Relaxed structures from a DFT study of the aqueous cleavage of the B-O bond of B(OH)2-OPO(OH)2 (a cluster model of borophosphosilicate glass) by HF2⁻; 3 further explicit waters

They can include metastable forms and fragments. Learned potentials proposed many of the starting structures.

The reactants' complex (1 B, 2 F, 11 H, 9 O and 1 P atoms, charge -1, singlet), relaxed in B3LYP-D4 in a continuum of water:
24
pbc="F F F"
O -2.774 1.742 -0.877
P -1.604 0.99 -0.363
O -0.711 1.854 0.576
O -2.018 -0.324 0.364
O -0.631 0.52 -1.538
B -0.726 0.719 -2.923
O 0.248 0.218 -3.72
O -1.769 1.399 -3.479
F 2.16 -1.08 -2.426
F 1.975 -1.184 -0.14
O 0.537 -0.647 3.56
O 1.468 0.913 1.438
O -0.229 -1.907 1.186
H 0.187 1.447 0.924
H -0.171 -0.269 4.106
H 0.959 -0.26 -3.227
H -2.394 1.708 -2.792
H 2.067 -1.126 -1.352
H 1.147 -1.067 4.187
H 0.01 -1.576 2.081
H 1.224 0.434 2.262
H 1.734 0.195 0.813
H 0.577 -1.729 0.642
H -1.266 -0.968 0.698

The products' complex (1 B, 2 F, 11 H, 9 O and 1 P atoms, charge -1, singlet), relaxed in B3LYP-D4 in a continuum of water:
24
pbc="F F F"
O 2.634 0.526 -0.528
P 1.183 0.429 -0.185
O 0.929 1.189 1.183
O 0.651 -1.007 -0.058
O 0.341 1.184 -1.296
B 3.449 -2.807 -1.106
O 4.057 -1.603 -1.178
O 2.177 -3.084 -0.737
F 4.213 -3.884 -1.448
F -1.602 -1.485 0.504
O -1.453 0.778 2.192
O -3.033 2.569 0.747
O -2.234 0.715 -1.172
H 0.008 1.055 1.587
H -0.588 -1.286 0.254
H 3.494 -0.816 -0.926
H 1.625 -2.294 -0.49
H -2.23 -0.115 -0.656
H -2.048 1.434 1.762
H -1.671 -0.069 1.756
H -3.97 2.69 0.967
H -2.678 3.467 0.639
H -0.66 1.026 -1.26
H -2.593 1.387 -0.55

An intermediate (1 B, 2 F, 11 H, 9 O and 1 P atoms, charge -1, singlet), relaxed in B3LYP-D4 in a continuum of water:
24
pbc="F F F"
O 3.477 -1.021 -0.116
P 2.024 -1.007 0.173
O 1.723 -1.578 1.614
O 1.261 -1.912 -0.872
O 1.347 0.392 0.189
B 1.068 1.447 -0.823
O 0.234 0.962 -1.932
O 0.366 2.479 -0.088
F 2.312 1.916 -1.351
F -1.203 -2.309 -0.433
O -0.837 -1.407 2.083
O -1.603 1.205 1.263
O -1.906 -0.064 -1.013
H 0.742 -1.502 1.88
H 0.274 -2.08 -0.698
H 0.707 0.345 -2.51
H 0.033 3.17 -0.678
H -1.651 -1.064 -0.787
H -1.091 -0.469 1.948
H -1.091 -1.84 1.234
H -2.277 1.799 1.627
H -0.893 1.783 0.872
H -1.061 0.342 -1.456
H -1.956 0.412 -0.124

An intermediate (1 B, 2 F, 11 H, 9 O and 1 P atoms, charge -1, singlet), relaxed in B3LYP-D4 in a continuum of water:
24
pbc="F F F"
O -2.509 0.446 0.692
P -0.981 0.468 1.039
O -0.462 -0.819 1.586
O -0.919 1.65 2.079
O -0.257 0.945 -0.254
B 1.075 0.687 -0.856
O 2.089 0.769 0.164
O 1.088 -0.634 -1.546
F 1.239 1.662 -1.874
F -0.838 -1.103 -2.806
O 1.174 -2.523 0.328
O 1.574 2.407 2.263
O -3.029 -1.047 -1.346
H 0.537 -1.971 0.854
H 0.028 1.977 2.245
H 2.979 0.622 -0.186
H 0.121 -0.861 -2.189
H 0.677 -3.315 0.072
H 1.185 -1.391 -0.9
H -3.734 -0.678 -1.899
H 2.024 2.072 3.054
H 1.902 1.844 1.514
H -2.218 -1.06 -1.922
H -2.746 -0.145 -0.111
